Relaxed structures from a DFT study of interstitial H in amorphous Ga2O3

They can include metastable forms and reference structures, such as a clean host or a free molecule. Learned potentials proposed many of the starting structures, and made any amorphous part.

A periodic cell (72 Ga, 1 H and 108 O atoms, charge -1), relaxed in HSE06:
181
Lattice="12.8193 0 0 0 12.8193 0 0 0 12.8193" pbc="T T T"
O 3.976 7.902 0.044
Ga 8.313 9.422 0.111
O 12.146 9.478 0.076
O 10.625 2.314 0.265
Ga 11.491 3.94 0.345
H 12.509 6.266 0.311
O 2.828 12.687 0.276
O 8.031 3.81 0.491
Ga 6.508 1.762 0.608
O 1.751 9.964 0.637
O 5.753 0.081 0.662
Ga 1.632 1.205 0.692
O 8.163 11.191 0.688
O 10.535 12.237 0.84
Ga 1.81 4.671 0.883
Ga 4.795 6.403 0.893
Ga 3.179 11.052 1.07
O 6.575 5.608 1.328
Ga 11.362 6.721 1.272
O 0.116 0.365 1.403
O 1.278 7.434 1.442
O 2.017 2.837 1.46
O 8.444 8.336 1.497
Ga 11.205 1.129 1.561
O 10.784 5.001 1.733
O 3.567 5.38 1.767
Ga 0.331 9.12 1.829
Ga 7.304 7.134 2.073
O 4.812 10.74 2.075
Ga 9.126 11.984 2.137
O 5.558 7.765 2.162
O 6.524 2.356 2.319
Ga 7.271 4.048 2.251
O 12.013 2.792 2.457
O 11.55 8.114 2.456
O 1.025 4.988 2.592
Ga 5.574 12.416 2.555
O 12.347 10.596 2.735
O 9.86 0.776 2.923
O 4.329 1.015 2.869
O 2.366 11.418 2.905
Ga 1.018 3.044 3.042
Ga 0.499 12.178 2.971
Ga 5.356 9.32 3.106
O 7.353 12.231 3.051
O 8.769 3.947 3.341
Ga 10.726 3.911 3.326
Ga 1.421 6.765 3.307
O 1.588 1.028 3.453
O 1.284 8.659 3.471
O 9.481 10.719 3.47
Ga 5.067 2.583 3.57
O 5.734 4.412 3.594
Ga 4.005 5.164 3.553
Ga 10.965 9.511 3.652
O 7.843 6.661 3.774
Ga 3.157 0.057 4.054
O 3.416 3.484 4.149
O 6.954 9.453 4.074
Ga 2.367 9.87 4.156
O 2.953 6.41 4.398
O 4.079 9.126 4.391
Ga 7.869 11.05 4.428
O 12.422 0.002 4.54
O 4.849 12.075 4.527
Ga 8.65 5.236 4.635
Ga 9.708 1.213 4.737
O 10.507 5.349 4.692
Ga 8.106 8.167 4.816
O 9.925 8.265 4.817
O 10.886 2.674 4.863
O 0.904 3.095 4.927
O 0.411 6.72 5.064
Ga 0.816 1.207 5.273
O 5.711 2.052 5.262
O 11.628 9.995 5.405
O 1.8 11.031 5.355
Ga 5.841 0.266 5.686
O 8.389 2.044 5.745
O 2.544 0.7 5.785
Ga 2.508 3.573 5.753
Ga 11.645 6.258 5.82
O 7.414 12.165 5.841
Ga 11.745 11.764 5.87
O 10.066 12.564 5.903
O 7.57 4.916 6.038
Ga 4.217 8.692 6.183
Ga 6.563 3.342 6.254
Ga 1.854 6.806 6.254
O 8.594 9.95 6.287
O 7.296 7.64 6.418
O 2.407 8.585 6.442
Ga 11.608 3.144 6.473
Ga 10.39 9.162 6.522
O 12.331 4.781 6.794
O 2.393 5.093 6.828
O 5.468 9.854 6.85
O 12.785 1.77 6.919
O 5.22 4.533 6.956
Ga 6.328 6.093 6.99
Ga 1.55 10.531 7.056
O 4.771 7.249 7.229
O 10.874 7.398 7.154
Ga 8.802 11.739 7.208
O 3.183 2.704 7.26
O 0.11 11.832 7.283
O 4.972 0.238 7.381
Ga 7.193 9.276 7.386
Ga 3.174 0.844 7.511
Ga 8.829 2.079 7.515
O 7.232 2.863 7.947
O 10.346 3.068 7.868
O 10.448 10.519 7.929
O 3.117 11.2 7.926
Ga 5.193 11.324 7.94
O 0.902 6.855 8.095
Ga 3.689 4.249 8.197
O 8.948 0.428 8.318
O 7.192 11.111 8.291
Ga 0.536 5.065 8.37
O 0.622 9.78 8.545
Ga 0.189 1.196 8.648
O 6.725 5.818 8.812
Ga 10.861 6.846 8.937
Ga 12.019 11.029 8.859
O 1.988 0.775 9.002
Ga 4.261 7.38 9.012
O 7.549 8.781 9.143
O 11.705 0.058 9.235
Ga 6.668 3.987 9.269
O 11.675 5.218 9.308
O 2.897 8.556 9.28
O 1.697 4.1 9.355
O 3.68 5.715 9.408
Ga 0.933 8.167 9.396
O 4.92 3.371 9.516
Ga 3.139 10.331 9.562
Ga 10.894 3.56 9.706
O 4.993 10.602 9.658
Ga 10.056 0.552 9.784
O 12.476 2.589 9.8
O 9.27 6.671 9.786
Ga 7.279 7.15 10.018
O 11.831 8.018 9.989
Ga 6.902 10.345 10.037
O 9.712 2.242 10.33
O 5.412 7.821 10.343
O 2.053 11.205 10.741
O 4.2 0.596 10.831
O 7.643 3.877 10.779
O 12.163 10.88 10.839
Ga 2.356 0.193 10.864
Ga 1.105 3.166 10.918
Ga 4.485 2.421 11.037
O 6.766 11.977 10.998
Ga 3.512 5.117 11.131
O 9.629 12.181 11.06
O 1.288 8.429 11.255
O 2.978 3.375 11.483
Ga 9.372 5.953 11.492
O 10.323 4.377 11.591
O 1.24 1.384 11.663
O 7.599 6.401 11.717
Ga 11.167 8.473 11.651
O 6.886 9.364 11.749
Ga 5.082 8.925 11.823
O 9.75 9.678 11.793
Ga 0.817 10.165 11.814
Ga 5.137 12.161 11.897
Ga 9.049 2.814 12.026
O 5.052 5.499 12.058
Ga 8.15 12.382 12.113
Ga 6.733 4.69 12.224
O 2.233 5.825 12.243
Ga 10.845 11.19 12.155
O 4.303 10.566 12.252
O 5.62 2.894 12.351
O 0.363 3.969 12.477
O 8.077 1.288 12.601
O 10.298 7.127 12.55
Ga 2.13 7.628 12.691

A periodic cell (72 Ga, 1 H and 108 O atoms, charge -1), relaxed in r2SCAN:
181
Lattice="12.8193 0 0 0 12.8193 0 0 0 12.8193" pbc="T T T"
O 11.826 9.649 0.034
H 12.708 7.094 0.065
O 3.903 7.985 0.089
Ga 8.356 9.28 0.15
O 2.63 12.621 0.295
O 10.614 2.447 0.379
Ga 11.448 4.092 0.366
O 1.695 9.763 0.5
O 5.787 12.813 0.513
Ga 6.525 1.683 0.563
O 8.069 3.776 0.557
Ga 1.545 1.202 0.826
Ga 1.897 4.7 0.797
O 0.514 7.367 0.757
O 8.322 10.987 0.839
Ga 4.767 6.477 0.873
Ga 3.134 10.953 0.976
O 10.384 12.506 1.026
O 6.543 5.543 1.371
Ga 10.49 7.098 1.378
O 8.72 7.925 1.382
O 1.948 2.875 1.548
O 12.804 0.508 1.581
Ga 0.088 9.125 1.596
O 10.756 5.274 1.691
Ga 11.088 1.315 1.777
O 3.575 5.42 1.791
O 5.672 7.829 2.044
O 4.859 10.687 2.01
Ga 7.309 7.021 2.138
O 6.541 2.218 2.324
Ga 7.239 3.941 2.278
Ga 9.09 12.054 2.301
Ga 5.614 12.351 2.355
O 11.95 3.017 2.523
O 1.019 5.105 2.531
O 11.394 8.22 2.474
O 12.38 10.555 2.745
O 2.398 11.18 2.754
O 4.383 0.811 2.939
O 1.475 8.371 2.935
Ga 0.517 12.131 3.018
O 9.712 0.933 3.084
Ga 0.954 3.247 3.065
Ga 5.373 9.328 3.094
O 7.308 12.198 3.108
O 8.747 3.984 3.375
Ga 10.66 4.067 3.366
O 1.691 0.755 3.484
Ga 1.409 6.623 3.505
Ga 5.085 2.421 3.595
O 5.767 4.294 3.607
Ga 4.048 5.059 3.565
O 9.472 10.791 3.613
Ga 10.923 9.573 3.702
O 7.797 6.666 3.859
O 6.969 9.421 4.049
Ga 2.32 9.642 3.958
O 3.452 3.378 4.144
Ga 3.171 12.59 4.124
O 4.09 9.025 4.354
O 12.329 0.072 4.504
O 2.983 6.267 4.488
Ga 7.807 11.029 4.531
Ga 8.569 5.218 4.73
O 10.447 5.451 4.678
O 4.771 11.829 4.726
O 9.913 8.252 4.804
Ga 9.619 1.331 4.871
O 10.814 2.771 4.939
O 0.965 3.017 4.893
Ga 8.082 8.177 4.934
O 0.448 6.787 5.126
O 1.685 10.895 5.082
Ga 0.852 1.133 5.276
O 5.694 1.938 5.306
O 11.612 10.021 5.411
Ga 5.733 0.147 5.76
O 2.539 0.575 5.841
Ga 2.603 3.399 5.799
Ga 11.654 6.258 5.817
Ga 11.655 11.822 5.82
O 8.315 2.078 5.941
O 7.362 12.097 5.982
O 9.996 12.627 5.965
O 7.506 4.847 6.12
Ga 4.236 8.793 6.208
Ga 1.967 6.758 6.337
O 2.405 8.595 6.285
O 8.505 9.813 6.268
Ga 6.558 3.21 6.351
Ga 11.598 3.12 6.544
O 7.213 7.552 6.479
Ga 10.374 9.127 6.505
O 12.336 4.775 6.749
Ga 1.477 10.516 6.849
O 2.337 4.949 6.858
O 0.019 1.8 6.959
O 5.159 4.416 7.01
Ga 6.203 6.007 7.03
O 10.855 7.36 7.113
O 5.469 9.837 7.129
O 4.655 7.215 7.171
O 0.092 11.875 7.155
O 3.221 2.541 7.315
Ga 8.846 11.723 7.293
O 5.049 0.179 7.523
Ga 7.203 9.155 7.501
Ga 3.139 0.579 7.603
Ga 8.806 2.054 7.726
O 10.361 10.533 7.841
O 2.908 11.334 7.776
O 10.342 3.058 7.946
O 7.16 2.776 8.098
O 1.028 6.811 8.076
O 0.469 9.646 8.163
Ga 5.608 11.397 8.212
Ga 3.597 4.124 8.3
Ga 0.631 5.011 8.309
O 8.993 0.377 8.471
O 7.437 10.953 8.488
Ga 0.257 1.209 8.709
Ga 12.016 10.985 8.686
O 6.597 5.75 8.873
Ga 10.856 6.692 8.862
Ga 4.17 7.446 8.97
O 2.02 0.811 9.142
O 2.887 8.723 9.132
O 11.8 0.002 9.246
O 7.671 8.584 9.196
O 11.786 5.134 9.279
Ga 0.838 8.233 9.282
Ga 6.584 3.935 9.375
O 1.755 4.008 9.352
O 3.619 5.765 9.387
Ga 3.085 10.516 9.425
O 9.251 6.407 9.647
O 4.816 3.41 9.69
Ga 10.925 3.54 9.762
O 11.797 7.877 9.847
O 4.849 11.009 9.821
Ga 10.178 0.479 9.914
O 12.493 2.556 9.904
Ga 7.196 7.027 10.078
O 5.361 7.878 10.29
Ga 7.716 10.081 10.333
O 9.75 2.196 10.39
O 11.97 10.383 10.433
O 1.948 11.285 10.648
O 7.597 3.808 10.861
O 4.229 0.66 10.984
Ga 1.106 3.219 10.984
Ga 2.371 0.207 11.063
Ga 3.554 5.252 11.136
O 1.197 8.605 11.084
O 7.125 11.726 11.095
Ga 4.401 2.481 11.244
Ga 11.077 8.902 11.257
O 9.264 9.445 11.337
O 9.988 12.152 11.297
Ga 9.516 6.043 11.417
O 10.34 4.398 11.585
Ga 5.312 12.003 11.612
O 2.945 3.566 11.694
Ga 0.622 10.395 11.702
O 1.294 1.515 11.791
O 7.72 6.387 11.764
Ga 5.027 8.95 11.799
O 6.83 9.179 11.946
O 5.126 5.614 12.041
Ga 9.053 2.798 12.059
O 4.266 10.588 12.239
Ga 6.777 4.7 12.311
O 2.293 6.008 12.258
O 10.663 7.185 12.344
Ga 8.464 12.271 12.299
O 5.585 2.966 12.523
O 0.339 4.173 12.504
Ga 2.051 7.881 12.543
Ga 11.61 11.878 12.507
O 8.112 1.22 12.586

A periodic cell (72 Ga, 1 H and 108 O atoms, charge -1), relaxed in HSE06:
181
Lattice="12.8193 0 0 0 12.8193 0 0 0 12.8193" pbc="T T T"
O 11.877 9.617 0.009
H 12.717 7.107 0.076
O 3.908 7.969 0.079
Ga 8.355 9.291 0.144
O 2.617 12.62 0.307
O 10.604 2.471 0.389
Ga 11.437 4.111 0.354
O 5.79 0.002 0.507
O 8.05 3.772 0.55
O 1.708 9.753 0.502
Ga 6.528 1.69 0.556
Ga 1.536 1.203 0.829
Ga 1.886 4.702 0.808
O 0.527 7.362 0.764
O 8.337 10.998 0.825
Ga 4.767 6.468 0.876
Ga 3.129 10.953 0.981
O 10.377 12.534 1.015
O 6.548 5.555 1.371
Ga 10.48 7.108 1.367
O 8.707 7.929 1.368
O 12.8 0.531 1.605
O 1.927 2.877 1.555
Ga 0.095 9.122 1.596
O 10.756 5.289 1.683
Ga 11.081 1.332 1.779
O 3.576 5.415 1.794
O 5.665 7.835 2.049
O 4.857 10.693 2.021
Ga 7.302 7.034 2.14
O 6.537 2.226 2.313
Ga 7.23 3.948 2.272
Ga 9.097 12.063 2.291
Ga 5.618 12.355 2.341
O 11.933 3.032 2.537
O 1.024 5.109 2.538
O 11.377 8.239 2.454
O 12.386 10.554 2.739
O 2.402 11.166 2.763
O 4.399 0.806 2.952
O 1.466 8.366 2.954
Ga 0.516 12.129 3.022
O 9.721 0.933 3.089
Ga 0.93 3.259 3.065
Ga 5.368 9.331 3.101
O 7.311 12.201 3.088
O 8.742 4.01 3.363
Ga 10.647 4.081 3.367
O 1.702 0.728 3.493
Ga 1.419 6.62 3.518
Ga 5.097 2.417 3.604
O 5.765 4.293 3.594
Ga 4.047 5.048 3.562
O 9.468 10.797 3.598
Ga 10.918 9.581 3.692
O 7.8 6.684 3.855
O 6.967 9.432 4.049
Ga 2.324 9.637 3.962
Ga 3.18 12.58 4.129
O 3.474 3.375 4.163
O 4.091 9.023 4.363
O 12.342 0.065 4.515
O 2.99 6.255 4.483
Ga 7.804 11.041 4.51
Ga 8.56 5.234 4.723
O 10.44 5.452 4.688
O 4.773 11.833 4.738
O 9.902 8.267 4.798
Ga 9.629 1.332 4.873
O 10.812 2.778 4.944
O 0.983 3.002 4.884
Ga 8.076 8.191 4.937
O 0.45 6.764 5.133
O 1.692 10.874 5.096
Ga 0.866 1.123 5.275
O 5.711 1.935 5.311
O 11.6 10.027 5.399
Ga 5.736 0.145 5.768
O 2.543 0.565 5.85
Ga 2.607 3.401 5.802
Ga 11.657 6.243 5.826
Ga 11.654 11.82 5.823
O 8.324 2.081 5.935
O 7.367 12.094 5.969
O 9.999 12.626 5.96
O 7.495 4.852 6.104
Ga 4.238 8.779 6.215
Ga 1.958 6.749 6.346
O 2.416 8.569 6.296
O 8.504 9.809 6.276
Ga 6.558 3.216 6.354
Ga 11.604 3.109 6.546
O 7.211 7.556 6.476
Ga 10.372 9.128 6.493
O 12.341 4.763 6.756
O 2.346 4.949 6.858
Ga 1.479 10.523 6.86
O 0.026 1.794 6.957
O 5.167 4.415 7.023
Ga 6.208 6.007 7.038
O 10.861 7.361 7.107
O 5.466 9.834 7.132
O 4.673 7.218 7.191
O 0.085 11.863 7.158
O 3.214 2.542 7.318
Ga 8.843 11.719 7.283
O 5.045 0.165 7.524
Ga 7.199 9.156 7.5
Ga 3.137 0.577 7.608
Ga 8.809 2.053 7.712
O 10.366 10.535 7.826
O 2.901 11.332 7.793
O 10.349 3.041 7.945
O 7.173 2.786 8.091
O 1.025 6.805 8.085
O 0.476 9.646 8.167
Ga 5.6 11.386 8.219
Ga 3.598 4.122 8.302
Ga 0.622 5.012 8.321
O 8.994 0.378 8.456
O 7.432 10.955 8.487
Ga 0.257 1.207 8.708
Ga 12.013 10.982 8.683
O 6.61 5.745 8.873
Ga 10.856 6.702 8.858
Ga 4.166 7.44 8.982
O 2.015 0.801 9.143
O 2.891 8.72 9.138
O 11.796 0.005 9.237
O 7.651 8.59 9.199
O 11.77 5.134 9.268
Ga 0.839 8.233 9.283
Ga 6.583 3.931 9.369
O 1.749 4.017 9.358
O 3.628 5.756 9.4
Ga 3.077 10.512 9.436
O 9.254 6.432 9.643
O 4.821 3.398 9.681
Ga 10.929 3.535 9.757
O 11.801 7.875 9.849
O 4.839 11.007 9.825
Ga 10.174 0.486 9.896
O 12.501 2.561 9.897
Ga 7.186 7.031 10.075
O 5.357 7.873 10.298
Ga 7.713 10.08 10.333
O 9.764 2.199 10.394
O 11.974 10.379 10.425
O 1.947 11.275 10.669
O 7.593 3.803 10.855
O 4.216 0.652 10.995
Ga 1.108 3.217 10.988
Ga 2.361 0.198 11.074
Ga 3.551 5.241 11.146
O 1.21 8.59 11.082
O 7.12 11.72 11.097
Ga 4.402 2.472 11.232
Ga 11.077 8.906 11.252
O 9.265 9.457 11.335
O 9.984 12.176 11.286
Ga 9.509 6.048 11.405
O 10.334 4.407 11.579
Ga 5.309 12.001 11.615
O 2.947 3.552 11.679
O 7.715 6.376 11.747
Ga 0.613 10.369 11.707
O 1.293 1.513 11.796
Ga 5.032 8.947 11.805
O 6.834 9.178 11.942
Ga 9.049 2.801 12.054
O 5.121 5.598 12.051
Ga 6.774 4.695 12.3
O 2.298 5.996 12.271
O 10.644 7.189 12.338
O 4.28 10.584 12.253
Ga 8.465 12.279 12.286
O 5.585 2.955 12.504
O 0.335 4.17 12.507
Ga 2.056 7.875 12.544
Ga 11.619 11.94 12.486
O 8.109 1.223 12.575

A periodic cell (72 Ga and 108 O atoms), relaxed in r2SCAN:
180
Lattice="12.8193 0 0 0 12.8193 0 0 0 12.8193" pbc="T T T"
O 3.815 7.931 0.082
Ga 8.36 9.223 0.168
O 11.604 9.631 0.156
O 2.718 12.66 0.244
O 10.621 2.392 0.346
Ga 11.472 4.033 0.346
O 8.106 3.832 0.527
O 1.57 9.999 0.539
O 5.839 12.75 0.529
Ga 6.466 1.664 0.596
Ga 1.582 1.204 0.745
O 8.356 10.975 0.794
Ga 1.816 4.669 0.857
Ga 4.764 6.471 0.889
O 0.55 7.408 0.944
O 10.479 12.38 0.936
Ga 3.133 11.016 1.014
O 6.546 5.553 1.368
Ga 10.701 7.047 1.382
O 8.802 7.897 1.377
O 0.061 0.38 1.454
O 2.003 2.853 1.486
Ga 11.188 1.229 1.672
O 10.839 5.211 1.687
Ga 0.177 9.08 1.718
O 3.555 5.466 1.82
O 5.716 7.868 2.002
O 4.812 10.697 2.038
Ga 7.357 7.028 2.104
O 6.574 2.256 2.323
Ga 7.287 3.967 2.256
Ga 9.147 12.009 2.255
O 12.02 2.907 2.49
Ga 5.597 12.351 2.457
O 1.038 5.025 2.584
O 11.446 8.165 2.582
O 4.358 0.94 2.795
O 12.383 10.538 2.783
O 2.387 11.331 2.835
O 9.821 0.846 3.005
O 1.578 8.459 3.03
Ga 0.522 12.136 2.998
Ga 1.053 3.063 3.081
Ga 5.38 9.323 3.101
O 7.354 12.195 3.07
O 8.802 3.975 3.34
Ga 10.744 4.014 3.337
O 1.622 0.963 3.436
Ga 1.398 6.651 3.42
Ga 5.095 2.493 3.561
O 5.76 4.329 3.6
Ga 4.035 5.099 3.579
O 9.49 10.752 3.584
Ga 10.945 9.548 3.748
O 7.816 6.657 3.835
Ga 3.18 12.803 4.005
O 3.423 3.406 4.125
O 6.985 9.432 4.063
Ga 2.351 9.72 4.08
O 4.131 9.122 4.423
O 12.37 0.056 4.503
O 2.968 6.318 4.485
Ga 7.844 11.042 4.507
O 4.84 12.005 4.529
Ga 8.626 5.21 4.692
O 10.498 5.42 4.663
Ga 9.675 1.29 4.801
O 10.862 2.738 4.902
O 0.945 3.054 4.944
Ga 8.09 8.158 4.91
O 9.911 8.248 4.865
O 0.448 6.811 5.086
O 1.53 10.887 5.143
Ga 0.831 1.169 5.296
O 5.697 1.98 5.269
O 11.608 10.01 5.474
Ga 5.785 0.193 5.724
O 2.543 0.571 5.769
O 8.354 2.064 5.839
Ga 2.587 3.454 5.79
Ga 11.665 6.285 5.804
Ga 11.698 11.813 5.828
O 10.022 12.591 5.931
O 7.37 12.096 5.96
O 7.53 4.877 6.077
Ga 6.547 3.267 6.297
Ga 1.975 6.778 6.264
O 2.413 8.627 6.34
Ga 4.251 8.818 6.263
O 8.566 9.88 6.333
Ga 11.61 3.15 6.514
O 7.235 7.596 6.474
Ga 10.377 9.136 6.574
O 12.336 4.802 6.762
O 2.352 4.992 6.857
Ga 1.44 10.556 6.909
O 12.8 1.784 6.955
O 5.166 4.46 6.974
Ga 6.233 6.039 7.008
O 10.898 7.381 7.145
O 5.497 9.88 7.139
O 4.689 7.244 7.203
O 0.061 11.901 7.232
O 3.224 2.552 7.277
Ga 8.872 11.713 7.28
O 5.058 0.184 7.466
Ga 3.153 0.599 7.541
Ga 7.226 9.188 7.507
Ga 8.827 2.079 7.619
O 2.931 11.351 7.731
O 10.344 3.096 7.918
O 7.19 2.807 8.02
O 10.405 10.528 7.975
O 1.004 6.846 8.053
Ga 5.651 11.441 8.222
Ga 3.607 4.137 8.278
Ga 0.63 5.037 8.303
O 8.991 0.412 8.401
O 0.56 9.796 8.422
O 7.465 10.983 8.511
Ga 0.231 1.214 8.698
O 6.633 5.771 8.846
Ga 12.019 11.056 8.815
Ga 10.887 6.759 8.902
Ga 4.196 7.419 8.999
O 2.011 0.799 9.085
O 7.693 8.604 9.206
O 2.903 8.7 9.175
O 11.762 0.043 9.329
Ga 6.631 3.949 9.323
O 1.755 4.011 9.312
O 11.802 5.198 9.316
Ga 0.923 8.212 9.284
O 3.626 5.748 9.408
Ga 3.119 10.509 9.354
O 4.87 3.4 9.621
Ga 10.921 3.57 9.741
O 9.282 6.461 9.683
O 11.781 8.084 9.822
O 4.842 11.007 9.798
Ga 10.095 0.515 9.886
O 12.487 2.589 9.855
Ga 7.206 7.041 10.072
O 5.381 7.871 10.313
Ga 7.731 10.084 10.344
O 9.732 2.216 10.379
O 2.019 11.283 10.623
O 7.608 3.837 10.834
O 12.102 10.739 10.835
O 4.257 0.637 10.915
Ga 1.116 3.195 10.946
Ga 2.401 0.239 10.969
Ga 3.56 5.166 11.14
O 1.208 8.47 11.137
O 7.013 11.704 11.056
Ga 4.47 2.451 11.159
O 9.718 12.125 11.201
Ga 9.462 5.963 11.43
Ga 11.098 8.669 11.42
O 9.343 9.486 11.387
O 2.97 3.446 11.579
O 10.35 4.365 11.574
Ga 0.898 10.23 11.649
Ga 5.23 11.964 11.618
O 1.233 1.442 11.716
O 7.695 6.394 11.763
Ga 5.009 8.899 11.842
O 6.84 9.174 11.956
Ga 9.054 2.796 12.06
O 5.105 5.589 12.056
Ga 6.763 4.693 12.296
O 2.258 5.844 12.254
O 10.644 7.083 12.344
O 4.236 10.536 12.26
Ga 10.966 11.288 12.341
Ga 8.208 12.301 12.302
O 5.6 2.944 12.486
O 0.346 4.077 12.487
O 8.083 1.249 12.624
Ga 1.941 7.626 12.634
